Relaxed point defects in Si2BAs (I-42d)

Each is one defect in a periodic cell, named by the atoms that it adds and removes. Nearby atoms may have rearranged, and its site needn't be the most stable one. Unless it was free, the lattice is the bulk crystal's, which may come from another functional.

One Si vacancy (As12B12Si23, charge -2, atomic moments summing to 0.9 μB), relaxed in r2SCAN:
47
Lattice="2.5423 -7.6268 -5.0217 2.5423 7.6268 -5.0217 7.6268 -2.5423 5.0217" pbc="T T T"
B 5.122 -2.529 -7.527
B 4.94 2.756 -7.337
Si 6.443 -1.549 -6.312
Si 3.905 -3.528 -6.243
Si 3.804 1.603 -6.226
B 2.579 -2.547 -5.042
B 7.648 -2.549 -5.012
As 5.115 -0.01 -5.031
As 4.959 -5.177 -4.884
Si 6.651 -3.868 -3.839
Si 11.811 -3.795 -3.757
Si 3.518 -1.27 -3.763
Si 8.608 -1.278 -3.762
Si 6.685 1.275 -3.772
Si 3.518 3.82 -3.754
As 4.954 -7.526 -2.635
B 7.621 -5.098 -2.525
As 5.109 -2.555 -2.528
As 10.2 -2.535 -2.497
B 2.56 0.004 -2.513
B 7.637 -0.003 -2.509
As 5.093 2.521 -2.498
Si 6.336 -6.116 -1.307
Si 8.914 -4.154 -1.271
Si 1.29 -0.999 -1.302
Si 6.345 -0.956 -1.255
Si 6.368 4.124 -1.253
Si 3.836 -4.107 -1.224
Si 3.769 1.012 -1.196
Si 8.909 0.969 -1.25
B 10.037 4.877 -0.205
As 7.658 -7.647 -0.008
B 5.117 -5.106 -0.016
As 7.636 -2.555 -0.013
As 2.565 -2.522 0.02
B 5.066 -0.009 0
B 10.147 -0.004 0.041
As 7.637 2.543 0.029
Si 9.265 -6.393 1.218
Si 6.033 -3.817 1.247
Si 9.191 -1.271 1.284
Si 4.069 -1.208 1.316
Si 6.031 1.253 1.252
As 7.645 -5.116 2.448
B 5.053 -2.544 2.471
As 7.625 0.011 2.539
Si 6.328 -1.609 3.724

One Si vacancy (As12B12Si23, charge -1, atomic moments summing to 0.4 μB), relaxed in r2SCAN:
47
Lattice="2.5423 -7.6268 -5.0217 2.5423 7.6268 -5.0217 7.6268 -2.5423 5.0217" pbc="T T T"
B 5.124 -2.529 -7.529
B 4.926 2.78 -7.311
Si 3.905 -3.522 -6.251
Si 6.441 -1.559 -6.31
Si 3.793 1.553 -6.219
B 2.58 -2.533 -5.05
B 7.648 -2.554 -5.009
As 5.124 -0.019 -5.02
As 5.08 5.103 -5.006
As 4.947 -5.161 -4.879
Si 6.652 -3.87 -3.835
Si 11.81 -3.804 -3.763
Si 3.514 -1.267 -3.76
Si 8.599 -1.281 -3.762
Si 6.683 1.276 -3.765
Si 3.514 3.81 -3.748
As 4.949 -7.536 -2.618
B 7.625 -5.099 -2.524
As 5.119 -2.542 -2.531
As 10.195 -2.544 -2.516
B 2.56 0.006 -2.511
B 7.637 -0.004 -2.508
As 5.089 2.521 -2.492
Si 6.341 -6.112 -1.309
Si 8.907 -4.146 -1.274
Si 1.293 -0.981 -1.3
Si 6.343 -0.947 -1.252
Si 6.37 4.12 -1.254
Si 3.871 -4.086 -1.216
Si 3.76 1.013 -1.193
Si 8.903 0.962 -1.246
B 10.033 4.888 -0.198
As 7.644 -7.655 -0.013
B 5.122 -5.111 -0.008
As 7.635 -2.546 -0.016
B 5.06 -0.002 0
B 10.146 0.002 0.036
As 7.634 2.541 0.027
Si 9.264 -6.394 1.173
Si 6.049 -3.819 1.238
Si 9.192 -1.274 1.282
Si 4.083 -1.223 1.293
Si 6.032 1.254 1.252
As 7.663 -5.126 2.479
B 5.064 -2.553 2.475
As 7.633 0.019 2.531
Si 6.338 -1.602 3.711

One B vacancy (As12B11Si24, charge +1), loosely relaxed in r2SCAN:
47
Lattice="2.5423 -7.6268 -5.0217 2.5423 7.6268 -5.0217 7.6268 -2.5423 5.0217" pbc="T T T"
B 5.128 -2.546 -7.45
As 7.659 -0.062 -7.478
B 5.041 2.537 -7.499
Si 3.808 -3.528 -6.25
Si 6.392 -1.61 -6.196
Si 3.797 1.617 -6.211
As 10.26 -0.131 -5.057
B 7.605 2.513 -5.051
As 4.965 -5.216 -4.99
B 7.638 -2.592 -4.97
As 5.089 0.003 -4.996
B 2.549 2.611 -5.008
Si 3.489 -1.29 -3.786
Si 6.662 1.277 -3.753
Si 6.633 -3.864 -3.747
Si 8.602 -1.283 -3.743
Si 3.515 3.868 -3.748
Si 3.354 -6.56 -3.567
Si 11.894 -3.627 -3.543
B 2.546 0.034 -2.581
B 7.628 -5.106 -2.502
As 5.071 -2.545 -2.521
B 7.649 0.027 -2.509
As 5.089 2.569 -2.498
As 10.145 -2.507 -2.416
Si 1.14 -0.875 -1.478
Si 6.374 -6.085 -1.271
Si 3.796 -4.123 -1.282
Si 6.364 -0.946 -1.284
Si 3.792 0.969 -1.281
Si 6.376 4.144 -1.253
Si 8.884 -4.146 -1.238
Si 8.913 1.01 -1.246
As 2.45 -2.434 -0.056
B 10.158 -5.11 -0.001
As 7.618 -2.531 -0.025
B 5.106 0.048 -0.043
As 7.762 2.686 0.027
Si 9.219 -6.405 1.223
Si 6.015 -3.833 1.184
Si 4.127 -1.237 1.19
Si 9.224 -1.23 1.197
Si 6.072 1.326 1.225
As 7.594 -5.117 2.412
B 5.052 -2.564 2.422
As 7.65 0.036 2.447
Si 6.473 -1.674 3.548

One B vacancy (As12B11Si24, charge +3), loosely relaxed in r2SCAN:
47
Lattice="2.5423 -7.6268 -5.0217 2.5423 7.6268 -5.0217 7.6268 -2.5423 5.0217" pbc="T T T"
B 5.132 -2.543 -7.492
As 7.618 -0.051 -7.517
B 5.041 2.53 -7.544
Si 3.792 -3.492 -6.264
Si 6.364 -1.59 -6.22
Si 3.806 1.596 -6.243
As 5.015 -5.155 -5.031
B 7.62 -2.565 -4.992
As 5.085 0.015 -5.003
As 10.146 -0.007 -5.013
B 7.614 2.523 -5.022
B 2.551 2.573 -5.012
As 5.094 5.069 -5.002
Si 6.64 -3.827 -3.754
Si 3.515 -1.301 -3.785
Si 3.409 -6.479 -3.725
Si 8.559 -1.277 -3.748
Si 6.668 1.273 -3.748
Si 3.505 3.809 -3.74
Si 11.763 -3.752 -3.618
B 7.623 -5.088 -2.513
As 5.078 -2.541 -2.502
As 10.147 -2.496 -2.471
B 7.636 0.015 -2.501
B 2.595 0.051 -2.544
As 10.149 2.526 -2.535
As 5.096 2.554 -2.489
B 7.603 5.038 -2.534
Si 8.775 -9.053 -1.431
Si 1.444 -1.111 -1.447
Si 6.333 -6.023 -1.301
Si 3.834 -4.164 -1.303
Si 8.881 -4.129 -1.253
Si 6.367 -0.948 -1.263
Si 3.835 0.974 -1.25
Si 8.909 0.963 -1.241
Si 6.338 4.139 -1.24
B 10.15 -5.078 -0.008
As 7.63 -2.53 -0.015
B 5.116 0.028 -0.007
As 7.703 2.616 -0.007
Si 9.223 -6.373 1.217
Si 6.05 -3.816 1.213
Si 9.227 -1.266 1.214
Si 4.142 -1.231 1.226
Si 6.045 1.319 1.242
As 7.669 0.024 2.476

One B vacancy (As12B11Si24, charge -1), loosely relaxed in r2SCAN:
47
Lattice="2.5423 -7.6268 -5.0217 2.5423 7.6268 -5.0217 7.6268 -2.5423 5.0217" pbc="T T T"
B 5.042 2.454 -7.569
As 7.594 -0.058 -7.543
B 5.144 -2.592 -7.41
Si 3.847 -3.543 -6.203
Si 6.414 -1.612 -6.193
Si 3.807 1.613 -6.223
B 7.605 2.496 -5.068
B 2.539 -2.566 -5.006
B 7.682 -2.553 -4.964
As 5.087 -0.005 -4.982
B 2.565 2.619 -5.019
As 5.034 -5.167 -4.929
Si 6.663 -3.836 -3.776
Si 6.674 1.28 -3.75
Si 3.218 -6.718 -3.738
Si 3.463 -1.271 -3.743
Si 8.642 -1.257 -3.74
Si 3.532 3.875 -3.747
Si 11.889 -3.657 -3.428
B 2.526 0.077 -2.552
B 7.618 -5.093 -2.504
As 5.07 -2.562 -2.519
B 7.661 0.031 -2.5
As 5.11 2.583 -2.497
As 10.107 -2.516 -2.373
Si 1.005 -0.663 -1.435
Si 6.344 -6.098 -1.306
Si 3.785 -4.199 -1.317
Si 6.361 -0.95 -1.278
Si 3.797 1.01 -1.257
Si 8.869 -4.153 -1.214
Si 8.931 1.032 -1.246
Si 6.395 4.167 -1.242
As 7.742 -7.78 -0.085
As 2.431 -2.424 -0.105
As 7.608 -2.536 0
B 5.101 0.041 -0.034
As 7.769 2.691 0.057
Si 9.212 -6.427 1.219
Si 5.995 -3.849 1.188
Si 4.104 -1.256 1.191
Si 9.232 -1.209 1.196
Si 6.064 1.334 1.227
As 7.62 -5.079 2.427
B 5.046 -2.561 2.415
As 7.665 0.056 2.454
Si 6.585 -1.759 3.467

One B vacancy (As12B11Si24, charge -3), loosely relaxed in r2SCAN:
47
Lattice="2.5423 -7.6268 -5.0217 2.5423 7.6268 -5.0217 7.6268 -2.5423 5.0217" pbc="T T T"
As 7.618 -0.062 -7.556
B 5.08 2.497 -7.578
B 5.139 -2.552 -7.514
Si 3.8 1.576 -6.284
Si 3.855 -3.48 -6.246
Si 6.385 -1.613 -6.231
B 7.681 2.439 -5.061
B 2.534 -2.537 -5.002
B 7.681 -2.55 -5.007
As 5.041 -0.027 -4.967
As 5.078 -5.09 -4.944
Si 3.357 -6.616 -3.83
Si 6.671 -3.795 -3.778
Si 12.046 -3.669 -3.776
Si 6.682 1.249 -3.764
Si 3.55 3.838 -3.791
Si 8.631 -1.285 -3.749
Si 3.365 -1.236 -3.653
B 7.612 -5.077 -2.518
As 10.175 -2.575 -2.516
As 5.045 -2.548 -2.504
B 7.638 -0.007 -2.513
As 5.092 2.541 -2.517
B 2.385 0.092 -2.413
Si 6.398 -6.133 -1.291
Si 3.839 -4.221 -1.257
Si 8.893 -4.128 -1.25
Si 6.35 -0.968 -1.263
Si 8.917 1.003 -1.283
Si 6.395 4.117 -1.266
Si 3.775 0.992 -1.231
Si 0.847 -0.415 -0.93
As 7.753 -7.758 -0.054
As 2.526 -2.569 -0.126
As 7.625 -2.551 0.004
B 5.067 -0.006 -0.015
B 10.179 0.022 -0.022
As 7.714 2.614 0.032
Si 6.049 -3.9 1.233
Si 4.082 -1.341 1.185
Si 9.208 -1.213 1.242
Si 6.025 1.346 1.187
Si 9.2 -6.362 1.272
B 5.063 -2.576 2.417
As 7.614 0.105 2.434
As 7.664 -5.017 2.556
Si 6.501 -1.684 3.505

One B vacancy (As12B11Si24, charge -2, atomic moments summing to 0.4 μB), loosely relaxed in r2SCAN:
47
Lattice="2.5423 -7.6268 -5.0217 2.5423 7.6268 -5.0217 7.6268 -2.5423 5.0217" pbc="T T T"
B 5.091 2.455 -7.602
B 5.104 -2.567 -7.488
As 7.63 -0.058 -7.54
Si 3.815 1.573 -6.281
Si 3.838 -3.504 -6.228
Si 6.372 -1.611 -6.236
B 7.657 2.466 -5.053
B 2.534 -2.545 -4.991
B 7.669 -2.541 -5.006
As 5.056 -0.024 -4.976
B 2.564 2.57 -5.044
As 5.097 -5.096 -4.949
Si 3.436 -6.64 -3.894
Si 6.676 -3.797 -3.771
Si 8.632 -1.278 -3.756
Si 6.679 1.255 -3.763
Si 3.533 3.843 -3.773
Si 11.896 -3.711 -3.713
Si 3.398 -1.243 -3.676
B 7.616 -5.078 -2.507
As 10.156 -2.57 -2.475
As 5.056 -2.543 -2.503
B 7.648 0.002 -2.511
As 5.106 2.553 -2.512
B 2.432 0.088 -2.447
Si 6.385 -6.116 -1.289
Si 3.819 -4.207 -1.291
Si 6.358 -0.959 -1.261
Si 8.923 1.004 -1.271
Si 6.389 4.135 -1.263
Si 8.89 -4.138 -1.232
Si 3.793 0.999 -1.246
Si 0.943 -0.44 -1.034
As 2.474 -2.509 -0.107
As 7.744 -7.749 -0.039
As 7.622 -2.542 0.002
B 5.074 0.007 -0.015
As 7.685 2.601 0.027
Si 6.043 -3.876 1.225
Si 4.087 -1.315 1.188
Si 9.217 -1.21 1.233
Si 6.026 1.326 1.212
Si 9.209 -6.378 1.268
B 5.058 -2.57 2.418
As 7.649 -5.025 2.541
As 7.622 0.078 2.453
Si 6.495 -1.707 3.525

One interstitial Si atom (As12B12Si25, charge +2), loosely relaxed in r2SCAN:
49
Lattice="2.5423 -7.6268 -5.0217 2.5423 7.6268 -5.0217 7.6268 -2.5423 5.0217" pbc="T T T"
B 5.094 -2.544 -7.553
As 7.624 -0.025 -7.536
Si 3.835 -3.552 -6.376
Si 6.362 -1.616 -6.277
Si 3.799 1.582 -6.269
As 5.169 -5.144 -5.07
As 10.097 -0.065 -5.092
As 5.107 0 -5.05
B 2.544 -2.584 -4.993
B 7.64 -2.563 -5.035
B 7.632 2.512 -5.018
As 5.065 5.08 -4.993
Si 3.519 -6.452 -3.81
Si 3.595 -3.804 -3.767
Si 6.762 -3.846 -3.771
Si 11.748 -3.84 -3.784
Si 8.561 -1.302 -3.752
Si 6.678 1.26 -3.762
Si 3.488 3.79 -3.76
Si 3.505 -1.175 -3.746
B 2.531 -5.06 -2.557
B 7.654 -5.108 -2.505
As 5.149 -2.538 -2.481
As 10.194 -2.546 -2.525
B 2.535 0.013 -2.503
B 7.628 -0.011 -2.516
As 5.099 2.531 -2.531
As 10.078 2.583 -2.456
Si 6.341 -6.039 -1.282
Si 8.901 -4.112 -1.255
Si 1.285 -0.963 -1.256
Si 3.916 0.879 -1.314
Si 6.363 4.112 -1.267
Si 6.412 -0.917 -1.2
Si 8.862 0.934 -1.224
Si 3.8 -4.111 -1.146
As 7.641 -2.562 0.004
B 5.104 -0.027 0.009
B 10.162 -0.003 -0.004
As 7.605 2.526 0.009
B 10.15 5.047 -0.03
Si 6.008 -3.796 1.245
Si 8.899 -6.347 1.25
Si 4.142 -1.28 1.254
Si 9.223 -1.282 1.256
Si 6.032 1.262 1.262
B 5.074 -2.545 2.499
As 7.616 -0.034 2.486
Si 6.363 -1.618 3.741

One interstitial Si atom (As12B12Si25, charge -2), loosely relaxed in r2SCAN:
49
Lattice="2.5423 -7.6268 -5.0217 2.5423 7.6268 -5.0217 7.6268 -2.5423 5.0217" pbc="T T T"
B 5.053 -2.53 -7.548
As 7.767 -0.301 -7.439
B 4.965 2.792 -7.389
Si 3.741 -3.403 -6.329
Si 3.811 1.619 -6.261
Si 6.323 -1.647 -6.22
As 5.182 -4.748 -5.104
B 7.713 -2.469 -5.024
As 5.097 0.014 -5.028
B 7.542 2.58 -5.01
As 5.037 5.144 -4.927
Si 4.123 -7.298 -4.343
Si 11.726 -3.854 -3.799
Si 6.778 -3.671 -3.78
Si 3.477 -1.242 -3.787
Si 8.649 -1.19 -3.791
Si 6.634 1.322 -3.731
Si 3.493 3.793 -3.718
Si 4.095 -5.427 -3.177
As 10.124 2.413 -2.628
B 7.579 -5.041 -2.545
As 5.07 -2.491 -2.507
As 10.182 -2.517 -2.535
B 2.467 -0.047 -2.537
B 7.613 0.016 -2.518
B 7.712 4.965 -2.491
As 5.004 2.484 -2.415
Si 5.958 -5.805 -1.585
Si 1.194 -1.118 -1.401
Si 8.859 -4.105 -1.272
Si 6.318 -0.909 -1.259
Si 6.351 4.104 -1.277
Si 8.872 0.941 -1.247
Si 3.745 -3.988 -1.135
Si 3.416 0.723 -0.903
B 10.085 4.838 -0.163
As 7.648 -7.614 -0.088
B 10.131 -5.042 -0.019
As 7.589 -2.528 -0.024
B 10.145 -0.002 0.019
As 7.566 2.501 0.023
B 5.039 -0.059 0.053
Si 9.2 -6.38 1.188
Si 6.043 -3.867 1.243
Si 4.256 -1.427 1.315
Si 9.181 -1.277 1.259
Si 5.968 1.258 1.279
As 7.597 -0.008 2.532
Si 6.361 -1.635 3.793

One interstitial Si atom (As12B12Si25, charge +1, atomic moments summing to 0.3 μB), loosely relaxed in r2SCAN:
49
Lattice="2.5423 -7.6268 -5.0217 2.5423 7.6268 -5.0217 7.6268 -2.5423 5.0217" pbc="T T T"
B 5.088 -2.544 -7.548
As 7.623 -0.025 -7.541
Si 3.798 -3.521 -6.373
Si 6.359 -1.616 -6.271
Si 3.797 1.582 -6.268
As 5.165 -5.141 -5.078
As 10.095 -0.059 -5.097
B 7.636 -2.566 -5.032
As 5.096 -0.005 -5.04
B 7.636 2.517 -5.019
As 5.067 5.087 -4.993
Si 3.511 -6.442 -3.808
Si 6.757 -3.855 -3.767
Si 3.576 -3.787 -3.777
Si 11.746 -3.839 -3.781
Si 8.562 -1.299 -3.755
Si 6.685 1.257 -3.767
Si 3.484 3.795 -3.755
Si 3.487 -1.198 -3.733
B 2.531 -5.066 -2.557
B 7.643 -5.118 -2.509
As 10.191 -2.552 -2.518
As 5.169 -2.533 -2.481
B 2.541 0.008 -2.491
B 7.637 -0.003 -2.52
As 5.098 2.522 -2.533
As 10.09 2.588 -2.462
B 7.623 5.074 -2.522
Si 6.333 -6.036 -1.283
Si 8.905 -4.139 -1.274
Si 3.918 0.869 -1.299
Si 6.359 4.111 -1.267
Si 3.807 -4.107 -1.159
Si 1.285 -0.955 -1.247
Si 6.429 -0.911 -1.193
Si 8.866 0.935 -1.226
B 10.149 -5.109 0.016
As 7.657 -2.56 -0.01
B 5.114 -0.033 0.01
B 10.163 0 -0.004
As 7.601 2.523 0.009
B 10.145 5.051 -0.028
Si 6.025 -3.794 1.24
Si 8.91 -6.352 1.251
Si 4.15 -1.281 1.261
Si 9.238 -1.292 1.258
Si 6.028 1.257 1.265
As 7.621 -0.036 2.481
Si 6.364 -1.615 3.743

One interstitial Si atom (As12B12Si25, charge -1, atomic moments summing to 0.5 μB), loosely relaxed in r2SCAN:
49
Lattice="2.5423 -7.6268 -5.0217 2.5423 7.6268 -5.0217 7.6268 -2.5423 5.0217" pbc="T T T"
B 5.042 -2.537 -7.538
As 7.756 -0.225 -7.45
B 4.969 2.76 -7.382
Si 3.728 -3.427 -6.313
Si 6.304 -1.622 -6.243
Si 3.799 1.611 -6.249
As 5.169 -4.814 -5.09
B 7.681 -2.469 -5.041
As 5.082 0.014 -5.022
B 7.542 2.579 -4.989
As 5.018 5.145 -4.93
Si 4.186 -7.26 -4.467
Si 11.727 -3.839 -3.787
Si 6.758 -3.672 -3.767
Si 3.477 -1.257 -3.793
Si 8.63 -1.202 -3.794
Si 6.634 1.303 -3.729
Si 3.474 3.786 -3.714
Si 4.129 -5.454 -3.076
B 2.476 -0.05 -2.555
As 10.12 2.412 -2.617
B 7.594 -5.032 -2.543
As 5.066 -2.49 -2.495
As 10.177 -2.513 -2.532
B 7.613 0.007 -2.517
B 7.673 4.978 -2.491
As 4.998 2.47 -2.428
Si 6.018 -5.799 -1.523
Si 1.195 -1.116 -1.416
Si 8.869 -4.106 -1.265
Si 6.334 -0.923 -1.256
Si 6.33 4.096 -1.273
Si 8.869 0.939 -1.247
Si 3.749 -3.985 -1.113
Si 3.515 0.743 -1.001
B 10.093 4.882 -0.163
As 7.635 -7.611 -0.082
B 10.127 -5.06 -0.011
As 7.59 -2.541 -0.015
B 5.061 -0.056 0.042
B 10.136 -0.003 0.021
As 7.578 2.513 0.015
Si 9.194 -6.392 1.197
Si 6.035 -3.861 1.257
Si 4.239 -1.401 1.297
Si 9.177 -1.282 1.253
Si 5.983 1.264 1.276
As 7.593 -0.014 2.526
Si 6.339 -1.62 3.78

One interstitial B atom (As12B13Si24, charge +1), loosely relaxed in r2SCAN:
49
Lattice="2.5423 -7.6268 -5.0217 2.5423 7.6268 -5.0217 7.6268 -2.5423 5.0217" pbc="T T T"
B 5.059 -2.511 -7.568
B 5.043 2.555 -7.523
Si 3.838 -3.503 -6.309
Si 6.331 -1.56 -6.304
Si 3.736 1.561 -6.305
As 5.073 -5.081 -5.021
B 2.561 -2.572 -5.039
B 7.579 -2.526 -5.045
As 5.051 0.011 -5.048
As 5.061 5.049 -5.017
Si 3.469 -6.342 -3.768
Si 11.734 -3.79 -3.805
Si 3.573 -1.344 -3.756
Si 8.557 -1.256 -3.823
Si 6.636 1.294 -3.814
Si 8.501 -6.263 -3.742
Si 6.633 -3.767 -3.745
Si 3.447 3.805 -3.746
As 10.132 -2.537 -2.559
B 7.624 0.034 -2.611
As 5.067 -7.607 -2.523
B 7.585 -5.027 -2.488
As 5.051 2.538 -2.52
As 10.166 2.547 -2.508
B 7.596 5.093 -2.526
As 5.144 -2.487 -2.426
B 2.647 -0.123 -2.399
Si 6.338 -6.024 -1.257
Si 8.946 -4.153 -1.283
Si 3.813 -4.105 -1.287
Si 8.779 0.986 -1.296
Si 6.303 4.161 -1.281
Si 1.257 -0.999 -1.224
Si 3.854 0.963 -1.198
Si 6.575 -0.747 -1.067
As 7.633 -7.617 -0.039
B 5.069 -5.063 -0.019
As 7.673 -2.618 0.019
B 10.044 -0.058 0.032
B 5.091 0.034 0.049
As 7.562 2.596 -0.018
B 8.222 -0.301 0.323
Si 9.199 -6.357 1.242
Si 5.999 -3.825 1.284
Si 9.403 -1.537 1.339
Si 4.106 -1.258 1.253
As 7.597 0.035 2.416
Si 6.343 -1.596 3.729
B 7.621 -2.524 4.991

One interstitial B atom (As12B13Si24, charge +3), loosely relaxed in r2SCAN:
49
Lattice="2.5423 -7.6268 -5.0217 2.5423 7.6268 -5.0217 7.6268 -2.5423 5.0217" pbc="T T T"
B 5.078 0.003 -10.032
B 4.995 -2.681 -7.67
As 7.595 -0.016 -7.542
B 5.061 2.57 -7.522
Si 6.334 -1.656 -6.348
Si 3.815 1.596 -6.266
Si 3.746 -3.555 -6.237
As 5.068 -5.092 -5.008
B 7.626 -2.588 -5.03
As 5.069 -0.041 -5.035
As 10.151 -0.003 -5.011
B 7.621 2.543 -5.023
B 2.553 2.645 -4.967
Si 6.638 -3.812 -3.763
Si 11.742 -3.733 -3.753
Si 3.477 -1.266 -3.765
Si 8.577 -1.279 -3.783
Si 6.703 1.242 -3.799
Si 3.819 3.835 -3.769
Si 3.462 -6.344 -3.745
B 7.58 -5.075 -2.495
As 5.073 -2.526 -2.526
As 10.125 -2.535 -2.472
B 2.533 0.031 -2.513
B 7.614 -0.032 -2.515
B 7.622 5.066 -2.504
As 5.153 2.462 -2.441
Si 8.921 0.976 -1.363
Si 3.842 -4.134 -1.285
Si 6.336 -0.961 -1.258
Si 1.245 -0.927 -1.265
Si 6.343 4.166 -1.287
Si 8.848 -9.241 -1.203
Si 6.333 -6.054 -1.241
Si 8.864 -4.134 -1.233
Si 3.779 0.94 -1.219
As 2.624 -2.485 -0.079
B 10.156 -5.077 0.005
As 7.613 -2.514 -0.007
B 5.078 -0.005 0.007
As 7.693 2.419 0.124
B 9.421 1.3 1.029
Si 9.201 -6.356 1.244
Si 6.031 -3.806 1.247
Si 4.126 -1.256 1.275
Si 9.137 -1.24 1.316
Si 5.965 1.25 1.309
As 7.64 -5.051 2.482
As 7.519 -0.019 2.579

One interstitial B atom (As12B13Si24, charge -1), loosely relaxed in r2SCAN:
49
Lattice="2.5423 -7.6268 -5.0217 2.5423 7.6268 -5.0217 7.6268 -2.5423 5.0217" pbc="T T T"
B 5.092 -2.554 -7.587
Si 3.777 -3.514 -6.366
Si 3.983 1.6 -6.396
Si 6.367 -1.593 -6.3
As 5.083 -5.061 -5.102
As 5.118 -0.009 -5.055
B 2.837 2.543 -5.133
B 7.627 -2.537 -5.03
As 10.136 0.014 -5.007
B 7.591 2.546 -5.016
Si 1.99 1.242 -3.912
Si 3.532 -6.333 -3.847
Si 11.762 -3.811 -3.807
Si 6.597 -3.728 -3.756
Si 3.495 -1.27 -3.808
Si 8.563 -1.26 -3.755
Si 6.693 1.252 -3.758
Si 3.588 3.834 -3.796
Si 8.411 -6.205 -3.714
B 2.631 -5.046 -2.622
As 5.079 -7.606 -2.532
B 7.523 -4.946 -2.475
As 10.204 -2.515 -2.538
As 5.079 -2.439 -2.485
B 2.562 -0.01 -2.525
B 7.629 -0.013 -2.503
As 5.111 2.533 -2.518
B 7.593 5.078 -2.518
As 10.123 2.479 -2.433
Si 3.838 -4.085 -1.302
Si 8.915 -4.077 -1.269
Si 1.233 -0.949 -1.329
Si 3.811 0.97 -1.28
Si 8.826 -9.221 -1.233
Si 6.324 -6.005 -1.237
Si 6.352 4.115 -1.245
Si 6.452 -0.809 -1.075
Si 8.721 0.644 -0.929
B 10.157 -5.085 -0.06
As 7.511 -2.621 0.009
As 2.56 -2.493 -0.044
B 5.026 0.091 0.032
As 7.592 2.527 0.042
B 7.836 -0.66 0.66
Si 9.194 -6.317 1.241
Si 6.018 -3.873 1.323
Si 4.124 -1.242 1.251
As 7.351 0.052 2.483
B 7.62 -2.531 4.978

One interstitial B atom (As12B13Si24, charge -3), loosely relaxed in r2SCAN:
49
Lattice="2.5423 -7.6268 -5.0217 2.5423 7.6268 -5.0217 7.6268 -2.5423 5.0217" pbc="T T T"
As 7.622 -0.015 -7.504
B 5.142 -2.51 -7.401
Si 3.604 1.809 -6.371
Si 3.839 -3.481 -6.262
Si 6.383 -1.572 -6.164
B 2.595 -2.496 -5.063
As 5.071 0.072 -5.069
As 5.071 -5.094 -4.983
B 7.658 -2.573 -5.005
As 10.18 -0.001 -5.009
B 7.609 2.554 -4.99
As 5.086 5.079 -5.021
B 2.566 7.59 -5.019
Si 11.933 -4.095 -3.918
Si 3.538 -1.227 -3.784
Si 3.388 3.969 -3.762
Si 3.454 -6.366 -3.724
Si 8.494 -6.353 -3.673
Si 6.686 -3.81 -3.73
Si 8.606 -1.329 -3.734
Si 6.653 1.27 -3.743
B 7.611 -0.027 -2.552
B 2.539 -5.037 -2.523
As 5.094 -2.513 -2.494
As 10.237 -2.538 -2.535
B 2.585 0.007 -2.508
As 5.095 2.559 -2.531
B 7.636 5.073 -2.484
B 7.587 -5.064 -2.442
Si 9.264 0.694 -1.729
Si 8.941 -4.074 -1.267
Si 1.308 -0.944 -1.264
Si 8.904 -9.245 -1.21
Si 6.333 -6.032 -1.201
Si 3.807 -4.132 -1.236
Si 6.379 -0.918 -1.223
Si 3.838 0.979 -1.233
Si 6.35 4.113 -1.245
As 7.637 -2.513 0.01
B 5.069 -0.007 0.04
B 9.291 1.68 -0.004
B 10.046 0.107 0.14
As 7.481 2.55 0.164
Si 9.322 -6.328 1.177
Si 6.025 -3.76 1.247
Si 4.135 -1.305 1.285
Si 9.208 -1.26 1.323
As 7.718 -5.055 2.381
As 7.595 0.004 2.55

One interstitial B atom (As12B13Si24, charge +2, atomic moments summing to 0.5 μB), loosely relaxed in r2SCAN:
49
Lattice="2.5423 -7.6268 -5.0217 2.5423 7.6268 -5.0217 7.6268 -2.5423 5.0217" pbc="T T T"
B 5.025 -2.688 -7.654
As 7.595 -0.019 -7.546
B 5.059 2.559 -7.525
Si 6.327 -1.632 -6.327
Si 3.757 -3.562 -6.227
Si 3.796 1.62 -6.243
As 5.069 -5.098 -5.002
B 7.588 -2.556 -5.045
B 12.694 -2.542 -5.019
As 5.049 -0.019 -5.042
As 10.144 -0.005 -5.016
B 2.495 2.658 -4.919
Si 6.661 -3.818 -3.77
Si 11.707 -3.792 -3.801
Si 3.488 -1.282 -3.76
Si 8.563 -1.283 -3.779
Si 6.701 1.24 -3.797
Si 3.874 3.809 -3.783
Si 3.463 -6.359 -3.749
B 7.602 -5.089 -2.512
As 5.094 -2.539 -2.53
As 10.138 -2.532 -2.482
B 2.542 -0.004 -2.511
B 7.622 -0.03 -2.511
As 5.155 2.467 -2.455
Si 6.338 -6.053 -1.253
Si 3.84 -4.135 -1.291
Si 6.337 -0.954 -1.254
Si 1.237 -0.94 -1.27
Si 8.852 1.021 -1.297
Si 6.343 4.16 -1.261
Si 8.846 -9.233 -1.225
Si 8.868 -4.13 -1.25
Si 3.783 0.941 -1.23
As 2.629 -2.475 -0.086
B 5.076 -5.084 -0.008
B 10.147 -5.073 0
As 7.61 -2.531 -0.009
B 5.077 0.013 0.001
As 7.581 2.563 0.006
Si 9.198 -6.362 1.245
Si 6.028 -3.809 1.255
Si 9.155 -1.291 1.32
Si 4.147 -1.246 1.266
B 9.513 1.223 1.261
Si 6.007 1.28 1.264
As 7.628 -5.075 2.491
B 5.073 -2.543 2.5
As 7.563 -0.016 2.543
